Relaxed structures: Fm-3m TiC(100) on C2/m BiSe2(10-1)

6 cells of TiC(100) on 1 of BiSe2(10-1), with [001] along [010]; the film is strained by +3.7% and −3.8% in the plane and +0.4% along its normal. The learned potential PET-MAD placed the film on the substrate, for up to three pairs of terminations. DFT then relaxed up to 6 Å on each side of the interface, with the rest of the substrate held and the rest of the film rigid, and the same atoms of each slab alone.

The interface (16 Bi, 36 C, 32 Se and 36 Ti atoms), relaxed in r2SCAN+rVV10:
120
Lattice="4.1622 0 0 0 13.4542 0 0 0 50.4" pbc="T T F"
Se 4.155 5.609 7.137
Bi 0.011 1.251 7.519
Se 4.151 12.259 8.15
Bi 2.064 6.585 8.697
Se 4.159 8.804 8.667
Se 2.091 1.563 9.378
Se 2.083 3.751 10.241
Se 0.003 9.661 10.876
Bi 2.079 11.797 10.943
Se 0.001 6.314 11.407
Se 0.001 0.224 11.963
Bi 0 3.767 12.343
Bi 2.081 7.381 13.212
Se 2.081 10.905 13.591
Se 2.081 4.823 14.163
Bi 0 12.743 14.521
Se 2.081 1.449 14.634
Se 0 7.417 15.301
Se 0 9.574 16.258
Se 2.081 2.087 16.925
Bi 0 4.247 17.038
Se 2.081 12.167 17.396
Se 2.081 6.086 17.968
Bi 2.081 9.61 18.348
Bi 0 13.224 19.216
Se 0 3.294 19.595
Se 0 10.666 20.167
Bi 2.081 5.132 20.525
Se 0 7.292 20.639
Se 2.081 13.26 21.306
Se 2.081 1.963 22.262
Se 0 7.931 22.929
Bi 2.081 10.09 23.043
Se 0 4.556 23.4
Se 0 11.929 23.973
Bi 0 1.998 24.352
Bi 2.08 5.788 25.115
Se 2.081 9.219 25.644
Se 2.082 3.187 26.026
Bi 4.16 11.097 26.547
Se 2.08 13.262 26.666
Se 0.001 5.97 27.078
Bi 0 3.146 28.344
Se 2.083 0.875 28.794
Se 2.089 8.773 29.325
Bi 0.008 7.04 29.682
Se 2.084 4.438 29.78
Se 2.097 11.649 30.665
C 0.014 8.739 32.394
Ti 0.015 11.078 32.446
C 2.096 2.085 32.457
C 0.014 4.323 32.483
Ti 2.095 4.304 32.495
C 2.095 6.538 32.453
Ti 2.095 8.695 32.453
C 2.096 10.986 32.48
C 0.015 13.397 32.504
Ti 2.096 13.408 32.528
Ti 0.015 2.095 32.582
Ti 0.014 6.516 32.614
C 0.015 2.096 34.645
C 2.095 4.316 34.646
C 0.014 6.559 34.643
Ti 0.014 8.799 34.623
C 2.096 8.799 34.581
C 0.015 11.046 34.565
Ti 2.096 11.054 34.59
Ti 0.015 13.295 34.646
C 2.096 13.29 34.63
Ti 2.096 2.099 34.681
Ti 0.014 4.309 34.672
Ti 2.096 6.548 34.679
Ti 0.015 2.073 36.811
C 2.096 2.077 36.797
C 0.014 4.326 36.803
Ti 2.096 4.322 36.808
Ti 0.015 6.566 36.813
C 2.096 6.567 36.793
C 0.015 8.815 36.769
Ti 2.096 8.817 36.78
Ti 0.015 11.044 36.776
C 2.096 11.045 36.778
C 0.015 13.288 36.787
Ti 2.096 13.279 36.788
C 0.015 2.078 38.964
Ti 2.095 2.079 38.953
Ti 0.014 4.321 38.953
C 2.096 4.321 38.964
C 0.015 6.563 38.964
Ti 2.095 6.564 38.953
Ti 0.014 8.806 38.953
C 2.096 8.806 38.964
C 0.015 11.048 38.964
Ti 2.095 11.049 38.953
Ti 0.014 13.291 38.953
C 2.096 13.29 38.964
Ti 0.015 2.081 41.102
C 2.095 2.076 41.121
C 0.014 4.319 41.121
Ti 2.096 4.323 41.102
Ti 0.015 6.566 41.102
C 2.095 6.561 41.121
C 0.014 8.803 41.121
Ti 2.096 8.808 41.102
C 2.095 11.046 41.121
Ti 0.015 11.05 41.102
C 0.014 13.288 41.121
Ti 2.096 13.293 41.102
Ti 2.096 2.077 43.2
Ti 0.015 4.32 43.2
Ti 2.096 6.562 43.2
Ti 0.015 8.805 43.2
Ti 2.096 11.047 43.2
Ti 0.015 13.289 43.2
C 0.016 2.079 43.3
C 2.097 4.321 43.3
C 0.016 6.564 43.3
C 2.097 8.806 43.3
C 0.016 11.048 43.3
C 2.097 13.291 43.3

The strained slab of Fm-3m TiC(100) alone (36 C and 36 Ti atoms), relaxed in r2SCAN+rVV10:
72
Lattice="4.1622 0 0 0 13.4542 0 0 0 24" pbc="T T F"
C 2.098 2.094 6.569
C 0.017 4.337 6.569
C 2.098 6.579 6.569
C 0.017 8.822 6.568
C 2.098 11.064 6.569
C 0.017 13.306 6.568
Ti 0.017 2.091 6.668
Ti 2.098 4.334 6.668
Ti 0.017 6.577 6.668
Ti 2.098 8.819 6.668
Ti 0.017 11.061 6.668
Ti 2.098 13.303 6.668
C 0.017 2.093 8.742
C 2.098 4.335 8.742
C 0.017 6.577 8.742
C 2.098 8.82 8.742
C 0.017 11.062 8.742
C 2.098 13.305 8.743
Ti 2.098 2.093 8.78
Ti 0.017 4.335 8.78
Ti 2.098 6.578 8.78
Ti 0.017 8.82 8.78
Ti 2.098 11.062 8.78
Ti 0.017 13.305 8.78
Ti 0.017 2.092 10.925
C 2.098 2.093 10.909
C 0.017 4.335 10.909
Ti 2.098 4.335 10.925
Ti 0.017 6.577 10.925
C 2.098 6.578 10.909
C 0.017 8.82 10.909
Ti 2.098 8.82 10.925
Ti 0.017 11.062 10.925
C 2.098 11.062 10.909
C 0.017 13.305 10.909
Ti 2.098 13.304 10.925
C 0.017 2.093 13.089
Ti 2.098 2.093 13.078
Ti 0.017 4.336 13.078
C 2.099 4.335 13.089
C 0.017 6.577 13.089
Ti 2.098 6.578 13.078
Ti 0.017 8.82 13.078
C 2.099 8.82 13.089
C 0.017 11.062 13.089
Ti 2.098 11.063 13.078
Ti 0.017 13.305 13.078
C 2.099 13.305 13.089
Ti 0.017 2.095 15.227
C 2.097 2.091 15.246
C 0.016 4.333 15.246
Ti 2.099 4.338 15.227
Ti 0.017 6.58 15.227
C 2.097 6.575 15.246
C 0.016 8.818 15.246
Ti 2.099 8.822 15.227
Ti 0.017 11.065 15.227
C 2.097 11.06 15.246
C 0.016 13.302 15.246
Ti 2.099 13.307 15.227
Ti 2.099 2.092 17.325
Ti 0.018 4.334 17.325
Ti 2.099 6.577 17.325
Ti 0.018 8.819 17.325
Ti 2.099 11.061 17.325
Ti 0.018 13.304 17.325
C 0.018 2.093 17.425
C 2.099 4.336 17.425
C 0.018 6.578 17.425
C 2.099 8.82 17.425
C 0.018 11.063 17.425
C 2.099 13.305 17.425
